Relaxed point defects in SiC (F-43m)

Each is one defect in a periodic cell, named by the atoms that it adds and removes. Nearby atoms may have rearranged, and its site needn't be the most stable one. Unless it was free, the lattice is the bulk crystal's, which may come from another functional.

Ir in place of one Si atom (C36IrSi35, charge -1), relaxed in r2SCAN:
72
Lattice="0 -4.3563 8.7126 8.7126 0 4.3563 -4.3563 8.7126 0" pbc="T T T"
Ir -4.353 8.71 0.002
C 1.238 1.145 1.141
C -1.095 3.26 1.09
Si 2.224 -0.006 2.182
Si 0.014 2.176 2.171
Si -2.183 4.355 2.18
Si -0.002 6.524 2.179
C 1.098 -1.086 3.258
C -1.087 1.09 3.256
C 3.286 1.096 3.288
C 1.099 3.275 3.266
C -1.094 5.439 3.269
C 3.255 5.463 3.274
C 1.059 7.615 3.266
Si 0.002 0.003 4.346
Si 0.003 4.346 4.348
Si 4.356 0.002 4.37
Si -2.171 2.181 4.352
Si 2.185 2.183 4.357
Si 6.495 2.191 4.367
Si 4.349 4.381 4.357
Si -2.183 6.531 4.357
Si 2.136 6.532 4.353
C 3.266 -1.094 5.446
C 1.095 1.087 5.438
C -1.072 3.259 5.424
C 3.264 3.282 5.447
C 1.077 5.425 5.443
C 5.451 5.455 5.447
C 5.419 1.103 5.458
C -3.265 5.438 5.45
C 3.126 7.576 5.502
Si -0.006 -2.184 6.536
Si 4.368 -2.174 6.531
Si 2.176 -0.005 6.533
Si 6.499 0.019 6.54
Si 0.003 2.169 6.53
Si 4.342 2.188 6.54
Si -2.141 4.361 6.525
Si 2.172 4.357 6.536
Si 4.351 6.539 6.537
C 1.101 -1.108 7.623
C 5.428 -1.081 7.64
C -1.066 1.06 7.623
C 3.257 1.09 7.625
C -3.124 3.208 7.567
C 1.089 3.257 7.622
C 5.439 3.268 7.629
C -1.063 5.446 7.608
C 3.261 5.439 7.633
Si 2.223 -2.179 8.702
Si 6.526 -2.173 8.712
Si 0.011 -0.023 8.713
Si 4.357 0.012 8.718
Si -2.136 2.166 8.717
Si 2.174 2.172 8.719
Si 0.001 4.354 8.701
Si 4.351 4.354 8.725
C 5.428 -3.263 9.781
C 3.281 -1.065 9.805
C 7.623 -1.083 9.79
C 1.088 1.077 9.804
C 5.456 1.093 9.795
C -1.062 3.255 9.803
C 3.257 3.264 9.813
Si 4.358 -2.168 10.891
Si 2.188 0.006 10.891
Si 6.538 0.003 10.892
Si 4.363 2.179 10.894
Si 2.135 4.35 10.888
C 7.478 -3.214 11.93
C 5.43 -1.057 11.981

Ir in place of one Si atom (C36IrSi35, charge +1), relaxed in r2SCAN:
72
Lattice="0 -4.3563 8.7126 8.7126 0 4.3563 -4.3563 8.7126 0" pbc="T T T"
C 1.147 1.149 1.147
C -1.096 3.264 1.085
Si 2.204 -0.021 2.203
Si -0.02 2.202 2.201
Si -2.184 4.348 2.182
Si -0.006 6.52 2.172
C 1.086 -1.096 3.265
C -1.098 1.087 3.262
C 3.272 1.09 3.273
C 1.09 3.272 3.272
C -1.095 5.438 3.263
C 3.258 5.436 3.261
C 1.078 7.614 3.261
Si -0.003 0.002 4.347
Si 2.142 6.499 4.331
Si 4.353 -0.005 4.357
Si 2.175 2.177 4.357
Si 6.498 2.204 4.368
Si -0.007 4.35 4.351
Si 4.344 4.355 4.354
Si -2.177 6.53 4.352
C 3.264 -1.095 5.439
C 1.085 1.084 5.436
C 5.435 1.088 5.444
C -1.089 3.252 5.429
C 3.261 3.267 5.442
C -3.273 5.439 5.433
C 1.076 5.433 5.445
C 5.441 5.433 5.445
C 3.205 7.562 5.498
Si 0.012 -2.154 6.496
Si 2.176 0 6.523
Si -0.001 2.17 6.526
Si 4.342 2.178 6.532
Si 2.168 4.346 6.531
Si -2.159 4.367 6.498
Si -0.007 6.531 6.525
Si 6.499 0.014 6.556
Si 4.369 6.499 6.561
C 1.087 -1.093 7.612
C 5.427 -1.101 7.623
C -1.085 1.071 7.611
C 3.259 1.083 7.615
C -3.217 3.203 7.562
C 1.078 3.259 7.617
C 5.437 3.259 7.621
C -1.096 5.441 7.613
C 3.254 5.428 7.629
Si 2.199 -2.155 8.69
Si 6.523 -2.185 8.706
Si 0 -0.01 8.707
Si 4.346 -0.004 8.703
Si -2.155 2.14 8.726
Si 2.165 2.167 8.7
Si 6.525 2.175 8.707
Si -0.012 4.347 8.7
Si 4.349 4.343 8.71
C 5.424 -3.27 9.786
C 3.269 -1.084 9.8
C 7.61 -1.084 9.781
C 1.082 1.079 9.795
C 5.44 1.078 9.787
C -1.094 3.256 9.798
C 3.255 3.254 9.792
Si 4.349 -2.18 10.885
Si 2.17 -0.008 10.883
Si 6.528 -0.003 10.881
Si 4.328 2.142 10.857
Si 2.141 4.331 10.856
C 7.555 -3.212 11.912
C 5.429 -1.081 11.969
Ir 4.354 4.355 13.065

Ir in place of one Si atom (C36IrSi35, charge -3), relaxed in r2SCAN:
72
Lattice="0 -4.3563 8.7126 8.7126 0 4.3563 -4.3563 8.7126 0" pbc="T T T"
C 1.231 1.219 1.143
C -1.094 3.285 1.096
Si 0.015 2.185 2.15
Si 2.189 0.005 2.152
Si -2.18 4.357 2.184
Si -0.001 6.534 2.183
C -1.082 1.097 3.244
C 1.094 -1.092 3.253
C 3.277 1.092 3.281
C 1.091 3.282 3.275
C -1.093 5.443 3.274
C 3.247 5.441 3.268
C 1.067 7.618 3.273
Si 0 0.006 4.332
Si 2.18 2.187 4.35
Si 4.359 0.006 4.366
Si -2.171 2.172 4.353
Si 6.516 2.208 4.364
Si -0.006 4.346 4.359
Si 4.343 4.378 4.357
Si -2.188 6.534 4.36
Si 2.155 6.518 4.356
C 3.267 -1.09 5.447
C 1.093 1.09 5.431
C -1.086 3.259 5.433
C 3.263 3.276 5.45
C 1.061 5.418 5.44
C 5.429 1.104 5.451
C -3.268 5.443 5.459
C 5.451 5.429 5.454
C 3.139 7.497 5.497
Si 2.176 0.005 6.531
Si 6.537 -0.001 6.502
Si -0.004 2.167 6.531
Si 4.352 2.187 6.539
Si 2.172 4.361 6.536
Si 0.008 6.529 6.531
Si 4.346 6.529 6.513
Si -0.007 -2.172 6.557
Si -2.181 4.344 6.565
C 1.111 -1.082 7.617
C 5.436 -1.086 7.627
C -1.058 1.052 7.625
C 3.264 1.094 7.625
C -3.139 3.13 7.574
C 1.089 3.255 7.623
C 5.444 3.266 7.634
C -1.071 5.443 7.618
C 3.268 5.432 7.644
Ir 0.005 -4.339 8.712
Si 2.204 -2.17 8.701
Si 6.533 -2.176 8.711
Si 0.016 -0.015 8.711
Si 4.37 0.011 8.709
Si -2.158 2.149 8.716
Si 2.179 2.175 8.724
Si -0.002 4.354 8.705
Si 4.353 4.354 8.736
C 5.434 -3.268 9.788
C 3.293 -1.061 9.797
C 7.626 -1.079 9.776
C 1.092 1.08 9.808
C 5.452 1.087 9.781
C -1.07 3.251 9.799
C 3.262 3.258 9.823
Si 4.357 -2.164 10.89
Si 2.188 -0.004 10.89
Si 6.536 0.003 10.89
Si 4.366 2.166 10.916
Si 2.167 4.367 10.919
C 7.487 -3.135 11.928
C 5.418 -1.052 11.981

Ir in place of one Si atom (C36IrSi35, charge -2, atomic moments summing to 0.5 μB), loosely relaxed in r2SCAN:
72
Lattice="0 -4.3563 8.7126 8.7126 0 4.3563 -4.3563 8.7126 0" pbc="T T T"
Ir -0.005 0.023 0.029
C -1.093 3.269 1.095
C 1.206 1.186 1.186
Si 2.188 -0.003 2.183
Si 0.007 2.178 2.174
Si -2.179 4.357 2.18
Si 2.18 4.353 2.182
Si -0.002 6.529 2.181
C 1.092 -1.092 3.273
C -1.087 1.097 3.265
C 3.286 1.086 3.29
C 1.088 3.284 3.282
C -1.091 5.443 3.273
C 3.253 5.446 3.268
C 1.078 7.617 3.27
Si 0 0.01 4.345
Si 4.367 0.003 4.369
Si -2.173 2.177 4.361
Si 2.182 2.184 4.352
Si 6.529 2.183 4.357
Si 0 4.354 4.363
Si 4.346 4.373 4.356
Si -2.182 6.533 4.361
Si 2.163 6.525 4.364
C 3.269 -1.091 5.449
C 1.095 1.092 5.44
C -1.079 3.265 5.435
C -3.268 5.443 5.444
C 5.439 1.094 5.456
C 3.264 3.273 5.451
C 1.071 5.429 5.453
C 5.443 5.437 5.453
C 3.161 7.521 5.54
Si -0.009 -2.179 6.532
Si 4.358 -2.18 6.54
Si 2.175 -0.002 6.534
Si 6.535 0.002 6.533
Si -0.004 2.17 6.534
Si 4.354 2.182 6.538
Si -2.183 4.35 6.537
Si 2.175 4.358 6.543
Si 4.351 6.529 6.54
C -3.176 3.172 7.542
C 1.096 -1.095 7.619
C 5.429 -1.087 7.636
C -1.071 1.064 7.626
C 3.263 1.088 7.623
C 1.084 3.258 7.625
C 5.445 3.264 7.631
C -1.089 5.441 7.617
C 3.266 5.425 7.649
Si 2.188 -2.178 8.712
Si 6.527 -2.179 8.715
Si 0.005 -0.017 8.712
Si 4.358 0.003 8.717
Si -2.177 2.168 8.712
Si 2.174 2.171 8.717
Si 4.352 4.347 8.73
Si -0.015 4.353 8.706
C 5.42 -3.272 9.785
C 3.279 -1.07 9.803
C 7.624 -1.073 9.779
C 1.087 1.079 9.805
C 5.446 1.081 9.788
C -1.084 3.255 9.803
C 3.258 3.253 9.807
Si 4.353 -2.174 10.894
Si 6.533 0 10.889
Si 4.358 2.169 10.893
Si 2.164 4.358 10.889
C 7.513 -3.174 11.884
C 5.426 -1.066 11.983

Ir in place of one Si atom (C36IrSi35, atomic moments summing to 0.5 μB), relaxed in r2SCAN:
72
Lattice="0 -4.3563 8.7126 8.7126 0 4.3563 -4.3563 8.7126 0" pbc="T T T"
Ir -4.351 8.707 0.001
C 1.198 1.15 1.145
C -1.092 3.263 1.09
Si 2.217 -0.009 2.195
Si 0 2.188 2.187
Si -2.18 4.355 2.183
Si 0.001 6.524 2.178
C 1.095 -1.09 3.263
C -1.09 1.09 3.261
C 3.283 1.095 3.284
C 1.097 3.275 3.269
C -1.091 5.442 3.268
C 3.26 5.457 3.269
C 1.072 7.617 3.266
Si 0.002 0.005 4.347
Si 0.003 4.351 4.349
Si 2.141 6.519 4.348
Si 4.359 0.002 4.367
Si -2.174 2.182 4.354
Si 2.183 2.184 4.358
Si 6.499 2.199 4.37
Si 4.348 4.374 4.358
Si -2.177 6.533 4.357
C 3.268 -1.092 5.446
C 1.094 1.087 5.439
C -1.074 3.26 5.426
C 3.266 3.278 5.447
C -3.264 5.442 5.446
C 1.078 5.432 5.447
C 5.45 5.45 5.449
C 5.428 1.099 5.455
C 3.159 7.574 5.507
Si 0.005 -2.169 6.522
Si 4.363 -2.174 6.533
Si 2.18 0 6.532
Si 0.005 2.173 6.529
Si 4.345 2.187 6.54
Si -2.144 4.364 6.513
Si 2.173 4.355 6.536
Si 6.5 0.018 6.551
Si 4.359 6.523 6.55
C 1.099 -1.1 7.621
C 5.429 -1.086 7.637
C -1.068 1.066 7.62
C 3.262 1.09 7.624
C -3.155 3.208 7.562
C 1.088 3.261 7.622
C 5.442 3.267 7.628
C -1.075 5.446 7.613
C 3.26 5.436 7.635
Si 2.216 -2.166 8.7
Si 6.527 -2.175 8.712
Si 0.01 -0.016 8.713
Si 4.354 0.008 8.716
Si -2.14 2.156 8.721
Si 2.174 2.174 8.713
Si -0.002 4.354 8.703
Si 4.354 4.353 8.722
C 5.428 -3.262 9.788
C 3.279 -1.071 9.806
C 7.622 -1.081 9.788
C 1.09 1.081 9.802
C 5.453 1.089 9.794
C -1.073 3.258 9.803
C 3.26 3.264 9.808
Si 4.357 -2.169 10.893
Si 2.183 0.003 10.891
Si 6.537 0.003 10.89
Si 4.354 2.166 10.878
Si 2.141 4.346 10.877
C 7.517 -3.208 11.927
C 5.431 -1.063 11.98

Ir in place of one Si atom (C72IrSi71, charge +2, atomic moments summing to 0.7 μB), loosely relaxed in r2SCAN:
144
Lattice="-8.7126 -6.5345 6.5345 -8.7126 -6.5345 -6.5345 8.7126 -6.5345 6.5345" pbc="T T T"
C -9.867 -7.663 -5.401
Si -6.5 -6.562 -4.318
C -7.624 -7.628 -3.258
C -5.437 -5.443 -3.26
Si -8.705 -10.896 -2.171
Si -10.891 -8.707 -2.174
Si -6.527 -8.722 -2.166
Si -4.352 -6.541 -2.172
C -9.803 -11.978 -1.09
C -5.447 -11.98 -1.087
C -11.979 -9.798 -1.092
C -7.623 -9.802 -1.086
C -3.276 -9.794 -1.092
C -9.802 -7.622 -1.09
C -5.447 -7.623 -1.087
C -3.268 -5.448 -1.091
Si -10.894 -10.89 -0.004
Si -6.534 -10.89 0.003
Si -2.214 -10.852 0.028
Si -8.714 -8.713 -0.001
Si -4.363 -8.704 0.007
Si -0.002 -8.702 -0.001
Si -6.537 -6.533 -0.001
Si -2.179 -6.533 -0.002
Si -4.363 -4.363 -0.01
Si -0.001 -4.365 -0.001
Si -2.215 -2.215 -0.029
Ir -0.002 -0.002 -0.001
C -11.981 -11.98 1.086
C -7.624 -11.978 1.088
C -3.279 -11.974 1.093
C 1.151 -11.941 1.132
C -9.804 -9.802 1.085
C -5.449 -9.797 1.091
C -1.092 -9.791 1.093
C -7.625 -7.622 1.088
C -3.268 -7.619 1.089
C 1.087 -7.622 1.088
C -5.447 -5.443 1.085
C -1.09 -5.445 1.088
C -3.277 -3.273 1.091
C 1.09 -3.276 1.093
Si -4.361 -15.241 2.174
Si -10.893 -13.07 2.175
Si -6.534 -13.065 2.175
Si -2.216 -13.04 2.217
Si -13.067 -10.895 2.173
Si -8.722 -10.896 2.169
Si -4.369 -10.878 2.189
Si -0.028 -10.856 2.21
Si -10.901 -8.722 2.164
Si -6.536 -8.706 2.172
Si -2.187 -8.698 2.187
Si 2.177 -8.706 2.174
Si -4.352 -6.526 2.169
Si -0.001 -6.533 2.18
Si -2.179 -4.361 2.174
Si 2.185 -4.369 2.187
Si 0.025 -2.211 2.21
C -11.978 -14.159 3.269
C -7.624 -14.153 3.263
C -3.278 -14.158 3.275
C -9.804 -11.982 3.263
C -5.449 -11.978 3.269
C -1.091 -11.974 3.276
C -11.983 -9.806 3.262
C -7.619 -9.805 3.262
C -3.27 -9.796 3.271
C 1.094 -9.797 3.27
C -9.804 -7.628 3.257
C -5.437 -7.624 3.258
C -1.091 -7.619 3.269
C 3.263 -7.624 3.264
C -3.266 -5.443 3.264
C 1.089 -5.448 3.27
C -1.096 -3.27 3.271
C 3.269 -3.272 3.271
Si -6.528 -15.233 4.345
Si -10.9 -10.903 4.346
Si -8.74 -8.745 4.322
Si 4.343 -8.723 4.343
Si -6.499 -6.504 4.316
Si -4.346 -4.343 4.344
Si -10.891 -15.241 4.359
Si -8.714 -13.068 4.352
Si -4.364 -13.061 4.364
Si -0.001 -13.068 4.365
Si -6.536 -10.895 4.359
Si -2.187 -10.88 4.368
Si 2.177 -10.894 4.361
Si -4.354 -8.707 4.359
Si -0.009 -8.704 4.363
Si -2.181 -6.531 4.358
Si 2.179 -6.535 4.358
Si 4.352 -4.361 4.359
C -7.623 -16.326 5.44
C -9.802 -14.156 5.445
C -5.448 -14.154 5.444
C -7.625 -11.98 5.444
C -3.268 -11.979 5.448
C 1.087 -11.979 5.444
C -9.804 -9.81 5.44
C -5.438 -9.808 5.442
C -1.092 -9.799 5.448
C 3.264 -9.804 5.442
C -7.56 -7.663 5.398
C -3.268 -7.622 5.446
C 1.089 -7.623 5.444
C 5.433 -7.628 5.44
C -5.436 -5.439 5.439
Si -6.501 -17.386 6.505
Si -4.352 -15.238 6.525
Si -6.537 -13.068 6.534
Si -2.178 -13.068 6.534
Si -4.352 -10.897 6.543
Si -0.001 -10.887 6.533
Si -2.181 -8.71 6.537
Si 2.179 -8.71 6.53
Si -4.35 -6.533 6.534
Si -0.001 -6.533 6.534
Si 4.347 -6.533 6.534
Si -6.5 -8.75 6.562
C -5.438 -16.328 7.625
C -3.268 -14.158 7.62
C -5.447 -11.983 7.624
C -1.089 -11.979 7.623
C -3.266 -9.803 7.625
C 1.089 -9.799 7.619
C -5.436 -7.628 7.628
C -1.091 -7.623 7.622
C 3.266 -7.621 7.621
Si -4.363 -13.075 8.704
Si -0.001 -13.068 8.702
Si -2.179 -10.894 8.707
Si 2.185 -10.879 8.698
Si -4.346 -8.723 8.724
Si 0.007 -8.704 8.704
C -3.277 -11.978 9.792
C 1.089 -11.973 9.791
C -1.095 -9.797 9.797
C 3.268 -9.796 9.796
Si -2.216 -13.097 10.851
Si 0.025 -10.857 10.858
C -1.153 -11.941 11.935
